Relaxed structures from a DFT study of an adlayer of dmap on Si-terminated NiSi2(111)

They can include metastable forms and reference structures, such as a clean host or a free molecule. Learned potentials proposed many of the starting structures, and made any amorphous part.

A slab (45 C, 108 H, 9 N, 48 Ni, 9 O and 96 Si atoms), relaxed in rev-vdW-DF2 with the first 72 atoms held:
315
Lattice="13.3188 0 0 -6.6594 11.5344 0 0 0 32.5" pbc="T T F"
Si 2.22 0 6
Si 8.879 0 6
Si -1.11 1.922 6
Si 5.549 1.922 6
Si 2.22 3.845 6
Si 8.879 3.845 6
Si -1.11 5.767 6
Si 5.55 5.767 6
Si -4.44 7.69 6
Si 2.22 7.69 6
Si -1.11 9.612 6
Si 5.55 9.612 6
Ni 4.44 0 6.785
Ni 11.099 0 6.785
Ni 1.11 1.922 6.785
Ni 7.769 1.922 6.785
Ni -2.22 3.845 6.785
Ni 4.44 3.845 6.785
Ni 1.11 5.767 6.785
Ni 7.769 5.767 6.785
Ni -2.22 7.69 6.785
Ni 4.44 7.69 6.785
Ni -5.549 9.612 6.785
Ni 1.11 9.612 6.785
Si 0 0 7.57
Si 6.659 0 7.57
Si 3.33 1.922 7.57
Si 9.989 1.922 7.57
Si 0 3.845 7.57
Si 6.659 3.845 7.57
Si -3.33 5.767 7.57
Si 3.33 5.767 7.57
Si 0 7.69 7.57
Si 6.659 7.69 7.57
Si -3.33 9.612 7.57
Si 3.33 9.612 7.57
Si 4.44 0 9.139
Si 11.099 0 9.139
Si 1.11 1.922 9.139
Si 7.769 1.922 9.139
Si -2.22 3.845 9.139
Si 4.44 3.845 9.139
Si 1.11 5.767 9.139
Si 7.769 5.767 9.139
Si -2.22 7.69 9.139
Si 4.44 7.69 9.139
Si -5.549 9.612 9.139
Si 1.11 9.612 9.139
Ni 0 0 9.924
Ni 6.659 0 9.924
Ni 3.33 1.922 9.924
Ni 9.989 1.922 9.924
Ni 0 3.845 9.924
Ni 6.659 3.845 9.924
Ni -3.33 5.767 9.924
Ni 3.33 5.767 9.924
Ni 0 7.69 9.924
Ni 6.659 7.69 9.924
Ni -3.33 9.612 9.924
Ni 3.33 9.612 9.924
Si 2.22 0 10.709
Si 8.879 0 10.709
Si -1.11 1.922 10.709
Si 5.549 1.922 10.709
Si 2.22 3.845 10.709
Si 8.879 3.845 10.709
Si -1.11 5.767 10.709
Si 5.55 5.767 10.709
Si -4.44 7.69 10.709
Si 2.22 7.69 10.709
Si -1.11 9.612 10.709
Si 5.55 9.612 10.709
Si 0.015 0.025 12.271
Si 6.678 0.001 12.267
Si 3.344 1.946 12.295
Si 9.984 1.925 12.298
Si 0.021 3.843 12.269
Si 6.664 3.861 12.27
Si -3.323 5.79 12.294
Si 3.327 5.772 12.301
Si 0.01 7.715 12.268
Si 6.675 7.694 12.268
Si -3.335 9.62 12.3
Si 3.344 9.646 12.291
Ni 5.585 1.918 13.026
Ni -1.075 5.774 13.005
Ni 2.232 7.725 13.042
Ni -1.113 9.625 13.05
Ni 5.587 9.626 13.017
Ni 2.233 0.027 13.069
Ni 8.876 0.009 13.129
Ni -1.111 1.93 13.051
Ni 2.221 3.851 13.126
Ni 8.878 3.862 13.054
Ni 5.546 5.776 13.051
Ni 8.87 7.699 13.122
Si 4.472 3.829 13.848
Si -2.188 3.862 13.815
Si -2.197 7.689 13.832
Si 4.479 7.715 13.822
Si 4.479 0.016 13.867
Si 7.763 1.931 13.939
Si 1.116 5.794 13.897
Si 7.74 5.775 13.942
Si -5.553 9.636 13.929
Si 1.076 9.625 13.944
Si 4.462 11.532 13.858
Si 1.078 1.933 13.958
Si 2.194 0.033 15.412
Si 5.608 1.936 15.412
Si 8.832 3.854 15.392
Si -1.049 5.81 15.364
Si 2.201 7.738 15.376
Si 5.6 9.667 15.39
Si -1.081 1.9 15.472
Si 5.586 5.751 15.463
Si -1.093 9.595 15.463
Si 8.725 0.012 15.576
Si 2.09 3.862 15.566
Si 8.725 7.72 15.563
Ni 4.363 3.815 16.095
Ni -2.16 3.883 16.08
Ni -2.328 7.674 16.075
Ni 4.511 7.74 16.089
Ni 4.332 11.523 16.109
Ni 4.5 0.018 16.153
Ni 1.102 5.899 16.242
Ni 7.749 2.017 16.322
Ni -5.584 9.727 16.297
Ni 1.012 1.894 16.408
Ni 7.68 5.742 16.386
Ni 1 9.583 16.385
Si 9.934 5.705 16.604
Si 3.273 1.863 16.69
Si 10.009 1.974 16.737
Si 3.384 5.82 16.689
Si 3.267 9.548 16.677
Si -3.324 9.649 16.757
Si -0.084 4.039 17.253
Si 6.566 7.812 17.311
Si 6.584 0.054 17.405
Si 0.435 7.722 17.717
Si 7.2 3.916 17.807
O -1.269 7.326 17.805
Si -6.215 11.522 17.759
O 5.505 3.515 17.878
O 5.387 11.223 17.886
H 9.432 4.012 18.528
H 2.781 0.083 18.636
N 3.501 5.797 18.618
H 2.689 7.747 18.551
N 10.117 2.022 18.695
H 2.222 4.133 18.664
N -3.217 9.599 18.71
H -2.146 3.796 18.836
H 1.446 5.713 18.849
H 9.499 6.405 18.818
H 8.747 0.438 18.904
H -4.526 7.969 18.851
H 12.186 1.899 18.975
H 8.059 2.042 19.032
H 3 2.555 18.957
O -0.426 4.332 18.973
H 4.422 7.633 18.965
O 6.216 7.92 19.047
H -1.157 9.47 18.994
H -5.28 9.554 19.03
H 2.827 10.387 18.979
H -2.151 11.358 19.011
C 10.179 3.436 19.067
C 4.901 3.719 19.141
C 2.314 5.123 19.111
H 5.553 5.731 19.062
C 3.443 7.184 19.097
C -1.867 7.473 19.084
C -3.162 10.996 19.17
C 4.802 11.452 19.157
C 8.922 1.436 19.292
C 11.279 1.394 19.348
C 4.639 5.182 19.326
H -2.386 5.482 19.299
C -2.054 8.94 19.335
C -4.407 8.964 19.266
O -0.214 11.366 19.257
H 4.475 1.692 19.399
C -2.898 6.435 19.408
H 4.274 9.455 19.392
C 3.935 2.635 19.523
O 0.711 7.64 19.483
C 3.774 10.42 19.532
O -5.875 11.374 19.505
O 7.521 4.174 19.603
H 1.081 2.582 19.777
H 5.699 3.555 19.849
H -1.072 7.18 19.757
H 7.832 6.266 19.913
H 5.581 11.212 19.862
H 9.986 3.509 20.135
H 3.162 7.13 20.147
H 2.436 5.062 20.199
H -3.414 10.976 20.229
C 0.04 4.384 20.336
H 9.09 1.425 20.373
H 6.59 1.541 20.398
H 11.187 1.626 20.426
H 4.425 5.363 20.389
C 6.599 7.953 20.449
H -4.261 8.923 20.357
H -2.155 9.142 20.415
H 0.535 5.358 20.456
H -3.172 6.561 20.465
H 0.184 9.377 20.49
C 6.521 0.461 20.568
H 3.689 2.769 20.586
H 7.028 8.944 20.612
H 3.568 10.55 20.604
C 0.953 3.22 20.661
C 0.539 8.367 20.73
H 1.817 11.056 20.725
H -0.104 1.139 20.843
C 7.608 6.874 20.792
H 2.632 8.9 20.836
C 0.556 0.268 20.867
H 2.48 1.278 20.982
H 7.587 2.634 21.004
H 1.94 3.52 21.018
C 7.504 3.723 21.009
H 4.408 0.699 21.14
H 4.584 8.49 21.104
H 8.537 7.293 21.189
H 9.194 5.082 21.336
H -1.766 5.19 21.28
H -1.607 3.425 21.357
C -1.049 4.371 21.428
H 4.997 6.798 21.378
H -1.441 7.539 21.383
C 5.395 7.829 21.426
H 5.667 10.291 21.39
C 1.053 11.465 21.374
H 0.509 2.637 21.466
H 5.818 5.027 21.544
C 1.863 8.451 21.459
C 5.32 0.29 21.563
C 1.84 0.637 21.586
H 5.444 3.29 21.624
H 7.223 6.201 21.555
H 9.521 3.404 21.8
C 6.215 4.042 21.788
C 8.756 4.208 21.827
H 2.192 7.447 21.77
C -0.441 7.724 21.778
H -1.498 10.75 21.763
C 6.508 10.824 21.843
H -4.26 11.268 21.874
H 8.152 0.713 22.014
H 0.713 10.656 22.023
H -0.053 6.741 22.072
H 10.824 0.585 22.188
H 7.222 10.06 22.18
H 1.347 5.427 22.352
H 1.757 9.066 22.359
H 1.588 1.167 22.515
H 3.892 2.317 22.525
H -2.636 9.056 22.491
N 5.567 1.045 22.825
N -0.497 4.457 22.809
N 5.648 8.187 22.84
H 6.42 4.058 22.862
N 12.69 0.052 23.011
H 7.749 8.034 23.032
N -0.626 8.579 22.977
C 11.243 0.128 23.098
H 1.54 3.843 23.147
C 0.901 4.753 23.093
H 9.37 6.431 23.145
N 8.496 4.541 23.228
H 3.597 8.412 23.242
H 4.104 10.668 23.235
C 4.388 1.747 23.319
C -2.038 8.683 23.338
H -0.381 2.439 23.531
H 11.317 3.182 23.537
C 6.83 7.668 23.511
H 6.88 6.56 23.563
H 4.227 6.78 23.624
C 4.47 7.872 23.627
H 7.657 2.659 23.654
C -0.936 3.389 23.691
H -2.455 7.709 23.662
H 0.342 11.27 23.724
H 3.636 1.058 23.767
H -2.827 5.192 23.763
C 9.432 5.52 23.755
H 10.955 0.765 23.949
H 1.158 7.947 23.94
C 6.116 0.323 23.971
H 4.692 2.46 24.103
H 9.368 2.801 24.138
C 8.405 3.354 24.064
H 0.968 5.251 24.075
C 0.096 8.109 24.159
H -2.162 9.392 24.171
H -5.613 11.107 24.191
C 6.613 11.188 24.283
H -1.291 11.176 24.432
H -0.323 7.155 24.549
H 6.828 8.053 24.543
H 6.396 1.057 24.744
H -0.803 3.697 24.743
H 4.628 8.179 24.672
H 6.222 10.217 24.653
H 9.145 5.783 24.786
H 13.053 0.422 25.043
H 0.022 8.866 24.956
H 8.096 3.636 25.083

A slab (45 C, 108 H, 9 N, 48 Ni, 9 O and 96 Si atoms), relaxed in rev-vdW-DF2 with the first 72 atoms held:
315
Lattice="13.3188 0 0 -6.6594 11.5344 0 0 0 32.5" pbc="T T F"
Si 2.22 0 6
Si 8.879 0 6
Si -1.11 1.922 6
Si 5.549 1.922 6
Si 2.22 3.845 6
Si 8.879 3.845 6
Si -1.11 5.767 6
Si 5.55 5.767 6
Si -4.44 7.69 6
Si 2.22 7.69 6
Si -1.11 9.612 6
Si 5.55 9.612 6
Ni 4.44 0 6.785
Ni 11.099 0 6.785
Ni 1.11 1.922 6.785
Ni 7.769 1.922 6.785
Ni -2.22 3.845 6.785
Ni 4.44 3.845 6.785
Ni 1.11 5.767 6.785
Ni 7.769 5.767 6.785
Ni -2.22 7.69 6.785
Ni 4.44 7.69 6.785
Ni -5.549 9.612 6.785
Ni 1.11 9.612 6.785
Si 0 0 7.57
Si 6.659 0 7.57
Si 3.33 1.922 7.57
Si 9.989 1.922 7.57
Si 0 3.845 7.57
Si 6.659 3.845 7.57
Si -3.33 5.767 7.57
Si 3.33 5.767 7.57
Si 0 7.69 7.57
Si 6.659 7.69 7.57
Si -3.33 9.612 7.57
Si 3.33 9.612 7.57
Si 4.44 0 9.139
Si 11.099 0 9.139
Si 1.11 1.922 9.139
Si 7.769 1.922 9.139
Si -2.22 3.845 9.139
Si 4.44 3.845 9.139
Si 1.11 5.767 9.139
Si 7.769 5.767 9.139
Si -2.22 7.69 9.139
Si 4.44 7.69 9.139
Si -5.549 9.612 9.139
Si 1.11 9.612 9.139
Ni 0 0 9.924
Ni 6.659 0 9.924
Ni 3.33 1.922 9.924
Ni 9.989 1.922 9.924
Ni 0 3.845 9.924
Ni 6.659 3.845 9.924
Ni -3.33 5.767 9.924
Ni 3.33 5.767 9.924
Ni 0 7.69 9.924
Ni 6.659 7.69 9.924
Ni -3.33 9.612 9.924
Ni 3.33 9.612 9.924
Si 2.22 0 10.709
Si 8.879 0 10.709
Si -1.11 1.922 10.709
Si 5.549 1.922 10.709
Si 2.22 3.845 10.709
Si 8.879 3.845 10.709
Si -1.11 5.767 10.709
Si 5.55 5.767 10.709
Si -4.44 7.69 10.709
Si 2.22 7.69 10.709
Si -1.11 9.612 10.709
Si 5.55 9.612 10.709
Si 0.015 0.013 12.271
Si 3.345 1.938 12.295
Si 9.987 1.918 12.298
Si 0.02 3.836 12.266
Si 6.675 3.858 12.271
Si -3.314 5.783 12.295
Si 3.328 5.763 12.298
Si 0.015 7.702 12.271
Si 6.679 7.68 12.266
Si -3.332 9.607 12.298
Si 3.345 9.628 12.295
Si 0.02 11.525 12.266
Ni 5.591 1.917 13.014
Ni 12.208 1.921 13.05
Ni -1.068 5.762 13.014
Ni 5.548 5.766 13.05
Ni -1.111 9.611 13.05
Ni 5.591 9.607 13.014
Ni 2.235 0.013 13.061
Ni 2.217 3.842 13.12
Ni 8.895 3.858 13.061
Ni 2.235 7.703 13.061
Ni 8.876 7.687 13.12
Ni 2.217 11.532 13.12
Si 4.487 0.009 13.849
Si 4.466 3.825 13.84
Si -2.172 3.853 13.848
Si -2.194 7.669 13.84
Si 4.487 7.698 13.849
Si 4.466 11.514 13.84
Si 1.082 1.92 13.943
Si 7.772 1.926 13.926
Si 1.113 5.771 13.926
Si 7.742 5.765 13.943
Si -5.547 9.616 13.926
Si 1.082 9.61 13.943
Si 2.202 0.003 15.399
Si 5.611 1.938 15.386
Si 8.862 3.847 15.399
Si -1.049 5.783 15.386
Si 2.202 7.692 15.399
Si 5.611 9.628 15.386
Si -1.08 1.886 15.461
Si 5.579 5.731 15.461
Si -1.081 9.576 15.461
Si 2.066 3.843 15.566
Si 8.726 7.688 15.566
Si 2.066 11.532 15.566
Ni 4.525 0.018 16.129
Ni 4.332 3.807 16.079
Ni -2.134 3.863 16.129
Ni -2.328 7.652 16.079
Ni 4.525 7.707 16.129
Ni 4.332 11.497 16.079
Ni 7.751 2.01 16.298
Ni 1.091 5.855 16.298
Ni -5.568 9.7 16.298
Ni 1.015 1.868 16.376
Ni 7.674 5.713 16.376
Ni 1.015 9.558 16.376
Si 3.272 1.839 16.654
Si 10.024 1.953 16.729
Si 9.931 5.683 16.654
Si 3.364 5.798 16.729
Si 3.272 9.528 16.654
Si -3.295 9.643 16.729
Si 6.608 0.078 17.389
Si -0.051 3.923 17.389
Si 6.608 7.768 17.39
Si 0.456 0.007 17.708
Si 7.116 3.852 17.708
Si 0.456 7.697 17.709
O 5.407 3.477 17.813
O -1.252 7.322 17.813
O 5.407 11.166 17.813
H 2.773 0.093 18.637
H 9.432 3.938 18.637
H 2.773 7.783 18.637
N 10.149 1.946 18.671
N 3.489 5.791 18.671
N -3.17 9.636 18.671
H 8.853 0.312 18.822
H 2.193 4.157 18.823
H -4.466 8.002 18.823
H 8.081 1.891 18.948
H -2.132 3.726 18.933
H 1.421 5.736 18.949
H 4.527 7.571 18.933
H -5.238 9.581 18.949
H -2.132 11.415 18.934
H 12.208 1.811 18.993
H 2.884 2.541 18.951
H 5.548 5.656 18.994
H 9.544 6.386 18.951
H -1.111 9.501 18.994
H 2.885 10.231 18.951
C 10.193 3.338 19.131
C 4.83 3.666 19.091
C 3.534 7.183 19.132
C -1.83 7.511 19.091
C -3.125 11.028 19.132
C 4.83 11.356 19.091
C 8.955 1.318 19.219
O -0.214 3.784 19.213
C 2.296 5.163 19.219
O 6.445 7.629 19.213
C -4.364 9.008 19.219
O -0.214 11.474 19.213
C 11.298 1.287 19.319
C 4.639 5.132 19.319
C -2.02 8.977 19.319
H 4.361 1.658 19.364
H -2.298 5.503 19.365
H 4.362 9.348 19.365
C 3.84 2.611 19.488
O 7.429 3.759 19.463
C -2.819 6.456 19.488
O 0.769 7.604 19.463
C 3.84 10.301 19.488
O -5.89 11.449 19.463
H 5.637 3.425 19.764
H -1.023 7.27 19.764
H 5.637 11.115 19.764
H 9.996 3.306 20.202
H 3.337 7.151 20.202
H -3.323 10.996 20.202
H 9.086 1.318 20.304
H 2.426 5.164 20.305
H -4.234 9.009 20.305
H 11.182 1.481 20.399
H 4.522 5.326 20.399
H -2.137 9.171 20.399
H 6.837 1.536 20.475
H 1.777 3.097 20.513
H 0.177 5.381 20.475
H 8.435 6.94 20.512
H 6.837 9.226 20.476
H 1.775 10.785 20.511
C 6.655 0.458 20.565
H 0.132 1.522 20.612
H 3.639 2.763 20.56
C -0.004 4.303 20.565
H 6.792 5.367 20.612
H -3.021 6.608 20.56
C 6.655 8.148 20.565
H 0.133 9.212 20.612
H 3.638 10.453 20.56
C 0.579 0.531 20.764
C 7.238 4.376 20.764
C 0.579 8.221 20.764
H 2.636 1.21 20.914
H 9.296 5.054 20.913
H 2.636 8.899 20.913
H 4.576 0.777 21.143
H -2.084 4.621 21.142
H 4.576 8.466 21.143
C 1.162 3.595 21.252
C 7.822 7.439 21.251
C 1.163 11.284 21.25
H 5.392 3.252 21.434
H -1.268 7.099 21.434
H 5.392 10.942 21.433
C 5.453 0.259 21.532
C 1.895 0.665 21.493
C -1.207 4.104 21.532
C 8.555 4.51 21.492
C 5.452 7.948 21.532
C 1.896 8.354 21.492
H -1.446 3.021 21.573
H 5.214 6.866 21.573
H -1.445 10.711 21.573
H 8.95 3.513 21.747
H 2.29 7.358 21.747
H -4.37 11.203 21.747
H 8.453 0.441 21.83
C 6.36 3.599 21.809
H 1.791 4.288 21.832
C -0.3 7.445 21.809
H 8.452 8.132 21.831
C 6.359 11.289 21.809
H 0.792 2.837 21.941
H 7.451 6.681 21.94
H 0.792 10.526 21.94
H 6.894 2.687 22.108
H 0.234 6.533 22.108
H 6.894 10.377 22.108
H 1.727 1.199 22.433
H 10.871 1.261 22.376
H 8.387 5.044 22.433
H 4.213 5.106 22.377
H 1.727 8.889 22.433
H -2.446 8.953 22.378
N 5.644 0.804 22.9
H 3.726 1.663 22.927
N -1.016 4.649 22.899
H -2.932 5.512 22.924
N 5.644 8.493 22.9
H 3.726 9.352 22.926
N 12.767 0.581 23.01
N 6.109 4.426 23.01
N -0.551 8.272 23.01
C 11.351 0.817 23.26
C 4.694 4.662 23.262
C -1.965 8.509 23.262
C 4.349 0.994 23.533
H 4.135 3.74 23.527
C -2.311 4.843 23.531
H -2.524 7.588 23.529
C 4.348 8.684 23.532
H 4.134 11.429 23.526
H 3.783 0.044 23.682
H 7.59 0.387 23.684
H 10.44 3.894 23.681
H 0.928 4.227 23.687
H 3.783 7.734 23.681
H 7.589 8.074 23.685
C 6.537 0.108 23.832
H -0.203 2.848 23.768
C -0.126 3.95 23.833
H 6.459 6.694 23.769
C 6.536 7.796 23.833
H -0.198 10.54 23.77
H 7.822 3.744 24.041
H 1.162 7.589 24.041
H -5.499 11.434 24.041
H 11.236 1.531 24.091
H 4.579 5.376 24.093
H -2.08 9.224 24.093
C 0.09 0.074 24.219
C 6.752 3.918 24.219
C 0.092 7.764 24.219
H 4.481 1.461 24.521
H -2.179 5.31 24.519
H 4.481 9.15 24.52
H 6.306 2.967 24.575
H -0.353 6.813 24.575
H 6.304 10.656 24.574
H 6.27 0.416 24.853
H -0.395 4.256 24.854
H 6.268 8.103 24.854
H -0.004 0.819 25.025
H 6.659 4.664 25.025
H 0 8.51 25.025

A slab (48 Ni and 96 Si atoms), relaxed in rev-vdW-DF2 with the first 72 atoms held:
144
Lattice="13.3188 0 0 -6.6594 11.5344 0 0 0 32.5" pbc="T T F"
Si 2.22 0 6
Si 8.879 0 6
Si -1.11 1.922 6
Si 5.549 1.922 6
Si 2.22 3.845 6
Si 8.879 3.845 6
Si -1.11 5.767 6
Si 5.55 5.767 6
Si -4.44 7.69 6
Si 2.22 7.69 6
Si -1.11 9.612 6
Si 5.55 9.612 6
Ni 4.44 0 6.785
Ni 11.099 0 6.785
Ni 1.11 1.922 6.785
Ni 7.769 1.922 6.785
Ni -2.22 3.845 6.785
Ni 4.44 3.845 6.785
Ni 1.11 5.767 6.785
Ni 7.769 5.767 6.785
Ni -2.22 7.69 6.785
Ni 4.44 7.69 6.785
Ni -5.549 9.612 6.785
Ni 1.11 9.612 6.785
Si 0 0 7.57
Si 6.659 0 7.57
Si 3.33 1.922 7.57
Si 9.989 1.922 7.57
Si 0 3.845 7.57
Si 6.659 3.845 7.57
Si -3.33 5.767 7.57
Si 3.33 5.767 7.57
Si 0 7.69 7.57
Si 6.659 7.69 7.57
Si -3.33 9.612 7.57
Si 3.33 9.612 7.57
Si 4.44 0 9.139
Si 11.099 0 9.139
Si 1.11 1.922 9.139
Si 7.769 1.922 9.139
Si -2.22 3.845 9.139
Si 4.44 3.845 9.139
Si 1.11 5.767 9.139
Si 7.769 5.767 9.139
Si -2.22 7.69 9.139
Si 4.44 7.69 9.139
Si -5.549 9.612 9.139
Si 1.11 9.612 9.139
Ni 0 0 9.924
Ni 6.659 0 9.924
Ni 3.33 1.922 9.924
Ni 9.989 1.922 9.924
Ni 0 3.845 9.924
Ni 6.659 3.845 9.924
Ni -3.33 5.767 9.924
Ni 3.33 5.767 9.924
Ni 0 7.69 9.924
Ni 6.659 7.69 9.924
Ni -3.33 9.612 9.924
Ni 3.33 9.612 9.924
Si 2.22 0 10.709
Si 8.879 0 10.709
Si -1.11 1.922 10.709
Si 5.549 1.922 10.709
Si 2.22 3.845 10.709
Si 8.879 3.845 10.709
Si -1.11 5.767 10.709
Si 5.55 5.767 10.709
Si -4.44 7.69 10.709
Si 2.22 7.69 10.709
Si -1.11 9.612 10.709
Si 5.55 9.612 10.709
Si 0.006 0.009 12.275
Si 6.666 0.009 12.275
Si 3.336 1.932 12.275
Si 9.995 1.931 12.275
Si 0.006 3.853 12.275
Si 6.666 3.854 12.275
Si -3.324 5.776 12.275
Si 3.336 5.776 12.275
Si 0.006 7.698 12.275
Si 6.665 7.698 12.275
Si -3.324 9.621 12.275
Si 3.335 9.621 12.275
Ni 2.225 0.007 13.069
Ni 8.885 0.007 13.069
Ni -1.105 1.93 13.07
Ni 5.555 1.93 13.069
Ni 2.225 3.851 13.069
Ni 8.884 3.852 13.069
Ni -1.105 5.774 13.069
Ni 5.554 5.774 13.069
Ni -4.435 7.696 13.069
Ni 2.225 7.697 13.069
Ni -1.105 9.619 13.069
Ni 5.554 9.619 13.069
Si 4.443 0.004 13.854
Si 11.103 0.004 13.855
Si 1.113 1.926 13.854
Si 7.773 1.926 13.855
Si -2.216 3.849 13.855
Si 4.443 3.849 13.854
Si 1.113 5.771 13.854
Si 7.772 5.771 13.854
Si -2.216 7.694 13.853
Si 4.443 7.694 13.854
Si -5.546 9.616 13.853
Si 1.113 9.616 13.854
Si 2.226 0.007 15.446
Si 8.886 0.007 15.447
Si -1.104 1.93 15.446
Si 5.556 1.929 15.447
Si 2.226 3.851 15.447
Si 8.885 3.851 15.447
Si -1.104 5.774 15.446
Si 5.555 5.774 15.446
Si -4.434 7.696 15.446
Si 2.225 7.696 15.446
Si -1.104 9.619 15.446
Si 5.555 9.618 15.446
Ni 4.445 0.007 16.166
Ni 11.106 0.007 16.163
Ni 1.115 1.929 16.163
Ni 7.776 1.928 16.164
Ni -2.214 3.852 16.164
Ni 4.445 3.851 16.164
Ni 1.116 5.773 16.164
Ni 7.774 5.773 16.164
Ni -2.213 7.697 16.162
Ni 4.445 7.696 16.164
Ni -5.543 9.617 16.163
Ni 1.117 9.619 16.164
Si 0.006 0.007 16.895
Si 6.666 0.007 16.897
Si 3.335 1.93 16.897
Si 9.995 1.93 16.896
Si 0.006 3.852 16.896
Si 6.665 3.851 16.897
Si -3.324 5.774 16.896
Si 3.335 5.774 16.896
Si 0.007 7.696 16.896
Si 6.665 7.696 16.896
Si -3.324 9.619 16.896
Si 3.336 9.619 16.896
